Relaxed structures: Fm-3m Ag(110) on I41/amd CaCrO4(101)

6 cells of Ag(110) on 2 of CaCrO4(101), with [1-1-1] along [010]; the film is strained by +2.1% and −4.5% in the plane and +2.0% along its normal. The learned potential PET-MAD placed the film on the substrate, for up to three pairs of terminations. DFT then relaxed up to 6 Å on each side of the interface, with the rest of the substrate held and the rest of the film rigid, and the same atoms of each slab alone.

The interface (Ag48Ca16Cr16O64), relaxed in r2SCAN+rVV10:
144
Lattice="-4.3511 5.7582 0 -7.6205 -5.7582 0 0 0 43.2" pbc="T T F"
Ca -6.788 -5.125 6.921
O -8.465 -3.543 6.896
O -10.089 -1.422 6.89
O -4.103 -1.422 6.89
Ca -5.153 0.633 6.921
O -6.831 2.215 6.896
O -7.006 -0.758 7.413
O -1.021 -0.758 7.413
Cr -9.739 -2.834 7.627
Cr -3.754 -2.834 7.627
O -9.422 1.915 7.559
O -3.437 1.915 7.559
Cr -6.796 -0.61 9.007
Cr -0.81 -0.61 9.007
O -7.109 -5.372 9.141
O -5.474 0.386 9.141
O -9.481 -2.631 9.239
O -3.495 -2.631 9.239
O -6.542 -2.061 9.725
O -8.116 0.032 9.734
O -2.13 0.032 9.734
O -4.907 3.697 9.725
Ca -5.394 -4.075 10.114
Ca -3.759 1.683 10.114
Ca -8.446 -1.857 11.29
Ca -2.46 -1.857 11.29
O -7.329 -3.897 11.721
O -10.102 -0.228 11.721
O -4.116 -0.228 11.721
O -5.695 1.861 11.721
O -4.336 -3.277 12.045
O -2.702 2.482 12.045
O -6.75 -0.577 12.389
O -0.764 -0.577 12.389
Cr -7.067 -5.34 12.484
Cr -5.433 0.418 12.484
Cr -4.075 -3.079 13.666
Cr -2.44 2.679 13.666
O -8.743 -2.084 13.761
O -2.758 -2.084 13.761
O -6.806 -5.142 14.104
O -5.171 0.616 14.104
O -5.392 -2.433 14.428
O -8.164 1.236 14.428
O -2.178 1.236 14.428
O -3.757 3.325 14.428
Ca -7.067 -0.817 14.848
Ca -1.082 -0.817 14.848
Ca -5.709 -4.314 16.029
Ca -4.075 1.444 16.029
O -7.385 -2.699 16.448
O -8.964 -0.609 16.448
O -2.978 -0.609 16.448
O -5.75 3.06 16.448
O -7.606 -5.747 16.773
O -5.971 0.011 16.773
O -4.033 -3.048 17.116
O -2.399 2.711 17.116
Cr -8.702 -2.053 17.211
Cr -2.716 -2.053 17.211
Cr -7.344 -5.549 18.393
Cr -5.709 0.209 18.393
O -6.027 -4.554 18.488
O -4.392 1.204 18.488
O -8.44 -1.855 18.832
O -2.455 -1.855 18.832
O -5.447 -1.234 19.156
O -7.026 0.855 19.156
O -1.04 0.855 19.156
O -3.813 4.524 19.156
Ca -8.701 2.458 19.55
Ca -2.687 2.51 19.591
Ca -7.326 -1.08 20.724
Ca -1.426 -1.007 20.7
O -3.049 0.656 21.136
O -8.946 0.567 21.154
O -4.563 2.787 21.216
O -6.189 -3.1 21.271
O -3.343 -2.503 21.534
O -9.142 -2.459 21.722
O -11.58 0.168 21.674
O -5.695 0.353 21.739
Cr -10.274 1.166 21.908
Cr -4.346 1.309 21.893
Cr -3.139 -2.213 23.128
O -1.876 -1.146 23.169
Cr -8.944 -2.427 23.356
O -10.076 1.172 23.525
O -4.123 1.427 23.511
O -7.705 -1.364 23.689
O -4.481 -1.573 23.854
Ca -4.312 5.448 23.851
O -8.586 -3.921 23.971
Ca -6.035 0.152 23.981
O -7.062 2.193 23.98
O -10.297 -1.887 24.15
Ag -3.677 2.131 25.917
Ag -4.78 -1.922 26.145
Ag -6.382 2.994 26.123
Ag -10.103 0.234 26.17
Ag -0.953 1.263 26.232
Ag -7.543 -1 26.25
Ag -5.552 0.577 27.427
Ag -4.504 4.528 27.443
Ag -2.864 -0.317 27.454
Ag -9.49 -2.253 27.647
Ag -8.226 1.538 27.616
Ag -6.625 -3.254 27.675
Ag -4.722 -1.757 29.023
Ag -3.721 2.023 28.971
Ag -6.37 3.051 29.002
Ag -7.471 -0.837 29.07
Ag -10.206 0.124 29.068
Ag -0.975 1.089 29.06
Ag -6.657 -3.223 30.534
Ag -9.404 -2.282 30.521
Ag -2.861 -0.335 30.512
Ag -5.58 0.624 30.483
Ag -8.287 1.593 30.512
Ag -4.488 4.437 30.497
Ag -4.762 -1.784 32.006
Ag -7.482 -0.824 32.006
Ag -10.203 0.135 32.006
Ag -0.952 1.095 32.006
Ag -3.672 2.055 32.006
Ag -6.393 3.015 32.006
Ag -6.668 -3.226 33.467
Ag -9.388 -2.266 33.467
Ag -2.858 -0.347 33.467
Ag -5.578 0.613 33.467
Ag -8.298 1.573 33.467
Ag -4.488 4.452 33.467
Ag -4.762 -1.787 34.975
Ag -7.482 -0.828 34.975
Ag -10.202 0.132 34.975
Ag -0.951 1.092 34.975
Ag -3.672 2.051 34.975
Ag -6.392 3.011 34.975
Ag -6.67 -3.227 36.356
Ag -9.39 -2.267 36.356
Ag -2.86 -0.348 36.356
Ag -5.58 0.612 36.356
Ag -8.301 1.572 36.356
Ag -4.49 4.451 36.356

The strained slab of Fm-3m Ag(110) alone (Ag48), relaxed in r2SCAN+rVV10:
48
Lattice="-4.3511 5.7582 0 -7.6205 -5.7582 0 0 0 24" pbc="T T F"
Ag -4.764 -1.788 6.909
Ag -7.485 -0.826 6.909
Ag -10.205 0.137 6.91
Ag -0.954 1.098 6.91
Ag -3.674 2.055 6.91
Ag -6.394 3.012 6.909
Ag -6.669 -3.224 8.289
Ag -9.39 -2.263 8.287
Ag -2.858 -0.346 8.284
Ag -5.578 0.612 8.285
Ag -8.299 1.573 8.287
Ag -4.49 4.454 8.285
Ag -4.762 -1.785 9.791
Ag -7.484 -0.825 9.791
Ag -10.204 0.135 9.791
Ag -0.954 1.093 9.791
Ag -3.673 2.053 9.79
Ag -6.393 3.013 9.79
Ag -6.669 -3.224 11.242
Ag -9.389 -2.265 11.242
Ag -2.858 -0.345 11.242
Ag -5.579 0.615 11.242
Ag -8.299 1.575 11.242
Ag -4.489 4.453 11.242
Ag -4.764 -1.784 12.74
Ag -7.485 -0.825 12.74
Ag -10.205 0.135 12.74
Ag -0.954 1.095 12.74
Ag -3.674 2.055 12.74
Ag -6.395 3.014 12.74
Ag -6.67 -3.226 14.201
Ag -9.39 -2.266 14.201
Ag -2.86 -0.347 14.201
Ag -5.58 0.613 14.201
Ag -8.301 1.572 14.201
Ag -4.49 4.451 14.201
Ag -4.764 -1.788 15.709
Ag -7.484 -0.828 15.709
Ag -10.205 0.132 15.709
Ag -0.954 1.091 15.709
Ag -3.674 2.051 15.709
Ag -6.394 3.011 15.709
Ag -6.672 -3.227 17.09
Ag -9.393 -2.267 17.09
Ag -2.862 -0.348 17.09
Ag -5.582 0.612 17.09
Ag -8.303 1.571 17.09
Ag -4.493 4.451 17.09

The interface (Ag48Ca16Cr16O64), relaxed in r2SCAN+rVV10:
144
Lattice="-4.3511 5.7582 0 -7.6205 -5.7582 0 0 0 46.08" pbc="T T F"
O -7.112 -0.846 6.888
O -1.126 -0.846 6.888
Cr -6.838 -0.643 8.421
Cr -0.852 -0.643 8.421
O -7.182 -5.421 8.614
O -5.548 0.337 8.614
O -6.584 -2.123 9.188
O -8.195 -0.001 9.19
O -2.209 -0.001 9.19
O -4.95 3.635 9.188
Ca -9.92 1.549 9.595
Ca -3.934 1.549 9.595
Ca -8.356 -1.79 10.815
Ca -2.37 -1.79 10.815
O -7.362 -3.927 11.216
O -10.138 -0.254 11.218
O -4.152 -0.254 11.218
O -5.727 1.831 11.216
O -4.326 -3.268 11.484
O -2.691 2.49 11.484
O -6.759 -0.587 11.897
O -5.124 5.171 11.897
Cr -11.439 0.401 11.961
Cr -5.453 0.401 11.961
Cr -4.09 -3.091 13.107
Cr -2.456 2.668 13.107
O -8.774 -2.105 13.224
O -2.788 -2.105 13.224
O -6.806 -5.142 13.551
O -5.171 0.616 13.551
O -5.392 -2.433 13.875
O -8.164 1.236 13.875
O -2.178 1.236 13.875
O -3.757 3.325 13.875
Ca -7.067 -0.817 14.294
Ca -1.082 -0.817 14.294
Ca -5.709 -4.314 15.476
Ca -4.075 1.444 15.476
O -7.385 -2.699 15.895
O -8.964 -0.609 15.895
O -2.978 -0.609 15.895
O -5.75 3.06 15.895
O -7.606 -5.747 16.219
O -5.971 0.011 16.219
O -4.033 -3.048 16.563
O -2.399 2.711 16.563
Cr -8.702 -2.053 16.658
Cr -2.716 -2.053 16.658
Cr -7.344 -5.549 17.839
Cr -5.709 0.209 17.839
O -6.027 -4.554 17.934
O -4.392 1.204 17.934
O -8.44 -1.855 18.278
O -2.455 -1.855 18.278
O -5.447 -1.234 18.602
O -7.026 0.855 18.602
O -1.04 0.855 18.602
O -3.813 4.524 18.602
Ca -4.351 -3.288 19.021
Ca -2.716 2.47 19.021
Ca -7.344 -1.026 20.203
Ca -1.358 -1.026 20.203
O -6.248 -3.08 20.622
O -9.02 0.589 20.622
O -3.034 0.589 20.622
O -4.613 2.679 20.622
O -9.241 -2.459 20.946
O -3.255 -2.459 20.946
O -7.28 -5.498 21.272
O -5.642 0.257 21.268
Cr -5.972 -4.512 21.386
Cr -4.336 1.247 21.384
Cr -8.969 -2.249 22.538
Cr -7.316 3.51 22.533
O -7.66 -1.26 22.602
O -6.002 4.493 22.593
O -5.751 -4.344 23.028
O -4.114 1.418 23.026
O -8.7 -3.679 23.321
O -10.273 -1.598 23.318
O -4.258 -1.592 23.319
O -7.046 2.08 23.313
Ca -6.033 -0.044 23.594
Ca -0.069 -0.043 23.618
Ca -8.847 2.35 24.82
Ca -2.88 2.361 24.844
O -6.268 -1.887 25.246
O -7.88 0.231 25.267
O -1.967 0.199 25.286
O -4.664 3.877 25.342
O -8.876 -2.21 26.035
Cr -7.573 -1.215 26.028
Cr -1.652 -1.228 26.089
O -7.285 3.502 26.111
O -7.13 -0.904 27.586
O -1.278 -0.867 27.655
Ag -7.726 2.531 28.885
Ag -6.068 -2.393 28.975
Ag -8.924 -1.328 29.014
Ag -11.515 -0.256 29.003
Ag -2.389 0.754 28.958
Ag -5.064 1.6 28.983
Ag -8.043 -3.689 30.421
Ag -4.226 -0.821 30.359
Ag -6.947 0.149 30.417
Ag -9.638 1.114 30.385
Ag -3.158 3.031 30.401
Ag -5.866 3.987 30.411
Ag -6.134 -2.237 31.879
Ag -8.851 -1.285 31.896
Ag -11.574 -0.334 31.889
Ag -2.321 0.612 31.876
Ag -5.037 1.582 31.889
Ag -7.768 2.551 31.866
Ag -4.226 -0.814 33.35
Ag -6.946 0.149 33.35
Ag -9.666 1.114 33.348
Ag -5.86 3.986 33.345
Ag -8.037 -3.692 33.36
Ag -3.137 3.024 33.352
Ag -6.132 -2.251 34.845
Ag -8.852 -1.292 34.845
Ag -11.573 -0.332 34.845
Ag -2.322 0.628 34.845
Ag -5.042 1.588 34.845
Ag -7.763 2.547 34.845
Ag -8.038 -3.693 36.306
Ag -4.227 -0.814 36.306
Ag -6.948 0.146 36.306
Ag -9.668 1.105 36.306
Ag -3.138 3.025 36.306
Ag -5.858 3.984 36.306
Ag -6.131 -2.255 37.814
Ag -8.852 -1.295 37.814
Ag -11.572 -0.335 37.814
Ag -2.321 0.625 37.814
Ag -5.042 1.584 37.814
Ag -7.762 2.544 37.814
Ag -8.04 -3.694 39.194
Ag -4.23 -0.815 39.194
Ag -6.95 0.145 39.194
Ag -9.671 1.104 39.194
Ag -3.14 3.024 39.194
Ag -5.86 3.984 39.194
